Relaxed structures: P63/mmc BN(0001) on C2/m SrBi2O4(100)

10 cells of BN(0001) on 2 of SrBi2O4(100), with [1-100] along [010]; the film is strained by +0.1% and −3.5% in the plane and −0.9% along its normal. The learned potential PET-MAD placed the film on the substrate, for up to three pairs of terminations. DFT then relaxed up to 6 Å on each side of the interface, with the rest of the substrate held and the rest of the film rigid, and the same atoms of each slab alone.

The interface (60 B, 16 Bi, 60 N, 32 O and 8 Sr atoms), relaxed in r2SCAN+rVV10:
176
Lattice="4.3374 0 0 0 12.0713 0 0 0 50.4" pbc="T T F"
Bi 2.169 3.102 6.947
Bi 2.169 9.137 6.947
O 0.003 3.734 7.245
O 0.003 9.77 7.245
O 2.171 5.21 7.291
O 2.171 11.246 7.291
Bi 4.337 5.894 7.372
Bi 4.337 11.93 7.372
O 2.171 2.382 8.841
O 2.171 8.418 8.841
O 0.001 5.843 9.386
O 0.001 11.879 9.386
Sr 0.001 3.428 10.005
Sr 0.001 9.464 10.005
Sr 2.17 0.557 10.527
Sr 2.17 6.593 10.527
O 2.169 4.189 11.155
O 2.169 10.224 11.155
O 0 1.597 11.695
O 0 7.633 11.695
Bi 2.169 4.112 13.17
Bi 2.169 10.148 13.17
O 2.169 0.244 13.322
O 0 4.797 13.316
O 2.169 6.28 13.322
O 0 10.832 13.316
Bi 0 0.891 13.609
Bi 0 6.927 13.609
Bi 0 3.786 16.498
Bi 0 9.822 16.498
O 2.169 4.433 16.784
O 0 5.916 16.79
O 2.169 10.468 16.784
O 0 11.951 16.79
Bi 2.169 0.565 16.937
Bi 2.169 6.6 16.937
O 0 3.08 18.412
O 0 9.115 18.412
O 2.169 0.486 18.948
O 2.169 6.531 18.946
Sr 2.17 4.12 19.565
Sr 2.169 10.148 19.576
Sr 0.001 1.241 20.106
Sr 0.001 7.284 20.11
O 0.002 4.875 20.714
O 0.001 10.895 20.741
O 2.17 2.289 21.273
O 2.171 8.319 21.281
Bi 0.003 4.803 22.723
Bi 0.001 10.848 22.752
O 0.002 0.938 22.862
O 2.172 5.482 22.871
O 0.002 6.966 22.872
O 2.169 11.523 22.859
Bi 2.17 1.565 23.166
Bi 2.17 7.596 23.176
B 0.029 3.884 26.222
N 2.928 3.88 26.186
N 0.757 5.115 26.162
B 2.197 5.109 26.188
N 2.925 6.33 26.349
N 0.761 2.67 26.408
B 2.201 2.674 26.43
B 0.028 6.327 26.368
B 0.033 1.484 26.735
N 2.931 1.486 26.745
N 0.759 7.521 26.661
B 2.199 7.52 26.667
N 0.762 0.296 27.049
B 2.202 0.291 27.031
B 0.031 8.711 26.968
N 2.929 8.706 26.99
N 0.762 9.916 27.207
B 2.201 9.921 27.174
B 0.033 11.146 27.199
N 2.931 11.15 27.237
B 0.741 4.822 29.641
N 2.179 4.824 29.597
N 0.009 3.599 29.708
B 2.908 3.606 29.741
N 0.012 6.045 29.72
B 2.911 6.04 29.746
B 0.74 2.409 29.995
N 2.179 2.408 29.994
B 0.744 7.239 29.992
N 2.183 7.239 29.994
N 0.009 1.224 30.296
B 2.909 1.217 30.276
N 0.014 8.429 30.275
B 2.913 8.434 30.257
B 0.742 9.642 30.449
B 0.741 0.012 30.469
N 2.178 0.014 30.492
N 2.18 9.638 30.468
N 0.011 10.861 30.544
B 2.91 10.862 30.525
B 0.079 1.204 33.568
N 2.982 1.204 33.567
N 0.814 2.411 33.567
B 2.247 2.411 33.568
B 0.079 3.618 33.568
N 2.982 3.618 33.567
N 0.814 4.826 33.567
B 2.247 4.826 33.568
B 0.079 6.033 33.568
N 2.982 6.033 33.567
N 0.814 7.24 33.567
B 2.247 7.24 33.568
B 0.079 8.447 33.568
N 2.982 8.447 33.567
N 0.814 9.654 33.567
B 2.247 9.654 33.568
B 0.079 10.861 33.568
N 2.982 10.861 33.567
N 0.814 12.068 33.567
B 2.247 12.068 33.568
N 0.076 1.204 36.776
B 2.98 1.204 36.776
B 0.811 2.412 36.776
N 2.245 2.412 36.776
N 0.076 3.619 36.776
B 2.98 3.619 36.776
B 0.811 4.826 36.776
N 2.245 4.826 36.776
N 0.076 6.033 36.776
B 2.98 6.033 36.776
B 0.811 7.24 36.776
N 2.245 7.24 36.776
N 0.076 8.447 36.776
B 2.98 8.447 36.776
B 0.811 9.654 36.776
N 2.245 9.654 36.776
N 0.076 10.861 36.776
B 2.98 10.861 36.776
B 0.811 12.069 36.776
N 2.245 12.069 36.776
B 0.085 1.186 40.078
N 2.988 1.186 40.078
N 0.819 2.393 40.078
B 2.253 2.393 40.078
B 0.085 3.6 40.078
N 2.988 3.6 40.078
N 0.819 4.807 40.078
B 2.253 4.807 40.078
B 0.085 6.015 40.078
N 2.988 6.014 40.078
N 0.819 7.221 40.078
B 2.253 7.222 40.078
B 0.085 8.429 40.078
N 2.988 8.429 40.078
N 0.819 9.636 40.078
B 2.253 9.636 40.078
B 0.085 10.843 40.078
N 2.988 10.843 40.078
N 0.819 12.05 40.078
B 2.253 12.05 40.078
N 0.058 1.199 43.376
B 2.962 1.2 43.376
B 0.793 2.407 43.376
N 2.227 2.407 43.376
N 0.058 3.614 43.376
B 2.962 3.614 43.376
B 0.793 4.821 43.376
N 2.227 4.821 43.376
N 0.058 6.028 43.376
B 2.962 6.028 43.376
B 0.793 7.235 43.376
N 2.227 7.235 43.376
N 0.058 8.442 43.376
B 2.962 8.442 43.376
B 0.793 9.649 43.376
N 2.227 9.649 43.376
N 0.058 10.857 43.376
B 2.962 10.857 43.376
B 0.793 12.064 43.376
N 2.227 12.064 43.376

The strained slab of P63/mmc BN(0001) alone (60 B and 60 N atoms), relaxed in r2SCAN+rVV10:
120
Lattice="4.3374 0 0 0 12.0713 0 0 0 30.72" pbc="T T F"
N 2.884 4.171 6.694
B 4.324 4.174 6.737
N 0.714 5.408 6.734
B 2.155 5.403 6.771
N 0.715 2.95 6.886
B 2.156 2.958 6.917
N 2.883 6.619 6.975
B 4.323 6.614 6.996
N 2.885 1.767 7.236
B 4.325 1.77 7.243
N 0.714 7.804 7.319
B 2.155 7.803 7.319
N 0.716 0.591 7.604
B 2.156 0.584 7.583
B 4.324 8.996 7.633
N 2.883 8.991 7.65
B 2.155 10.213 7.822
N 2.884 11.449 7.842
B 4.324 11.445 7.805
N 0.714 10.211 7.854
B 0.758 4.788 10.239
N 2.197 4.787 10.194
N 0.028 3.564 10.332
N 0.028 6.014 10.291
B 2.926 6.009 10.32
B 2.926 3.57 10.366
B 0.756 2.376 10.643
N 2.196 2.374 10.639
B 0.757 7.213 10.558
N 2.197 7.213 10.554
B 2.926 8.405 10.843
B 2.925 1.186 10.944
N 0.028 8.402 10.855
N 0.026 1.194 10.964
B 0.758 9.61 11.073
N 2.196 9.605 11.092
B 0.757 12.052 11.143
N 0.026 10.828 11.208
B 2.926 10.828 11.185
N 2.194 12.054 11.17
N 0.775 0.002 14.233
B 2.209 0.002 14.234
B 0.04 1.209 14.234
N 2.944 1.209 14.233
N 0.775 2.416 14.233
B 2.209 2.416 14.234
B 0.04 3.623 14.234
N 2.944 3.623 14.233
N 0.775 4.83 14.233
B 2.209 4.83 14.234
B 0.04 6.037 14.234
N 2.944 6.037 14.233
N 0.775 7.245 14.233
B 2.209 7.245 14.234
B 0.04 8.452 14.234
N 2.944 8.452 14.233
N 0.775 9.659 14.233
B 2.209 9.659 14.234
B 0.04 10.866 14.234
N 2.944 10.866 14.233
B 0.773 0.002 17.442
N 2.207 0.002 17.442
N 0.038 1.209 17.442
B 2.942 1.209 17.442
B 0.773 2.416 17.442
N 2.207 2.416 17.442
N 0.038 3.623 17.442
B 2.942 3.623 17.442
B 0.773 4.831 17.442
N 2.207 4.831 17.442
N 0.038 6.038 17.442
B 2.942 6.038 17.442
B 0.773 7.245 17.442
N 2.207 7.245 17.442
N 0.038 8.452 17.442
B 2.942 8.452 17.442
B 0.773 9.659 17.442
N 2.207 9.659 17.442
N 0.038 10.866 17.442
B 2.942 10.866 17.442
B 0.047 1.191 20.744
N 2.95 1.191 20.744
N 0.781 2.398 20.744
B 2.215 2.398 20.744
B 0.047 3.605 20.744
N 2.95 3.605 20.744
N 0.781 4.812 20.744
B 2.215 4.812 20.744
B 0.047 6.019 20.744
N 2.95 6.019 20.744
N 0.781 7.226 20.744
B 2.215 7.226 20.744
B 0.047 8.434 20.744
N 2.95 8.433 20.744
N 0.781 9.64 20.744
B 2.215 9.641 20.744
B 0.047 10.848 20.744
N 2.95 10.848 20.744
N 0.781 12.055 20.744
B 2.215 12.055 20.744
N 0.02 1.204 24.042
B 2.924 1.204 24.043
B 0.755 2.411 24.043
N 2.189 2.411 24.042
N 0.02 3.618 24.042
B 2.924 3.618 24.043
B 0.755 4.826 24.043
N 2.189 4.825 24.042
N 0.02 6.033 24.042
B 2.924 6.033 24.043
B 0.755 7.24 24.043
N 2.189 7.24 24.042
N 0.02 8.447 24.042
B 2.924 8.447 24.043
B 0.755 9.654 24.043
N 2.189 9.654 24.042
N 0.02 10.861 24.042
B 2.924 10.861 24.043
B 0.755 12.068 24.043
N 2.189 12.068 24.042
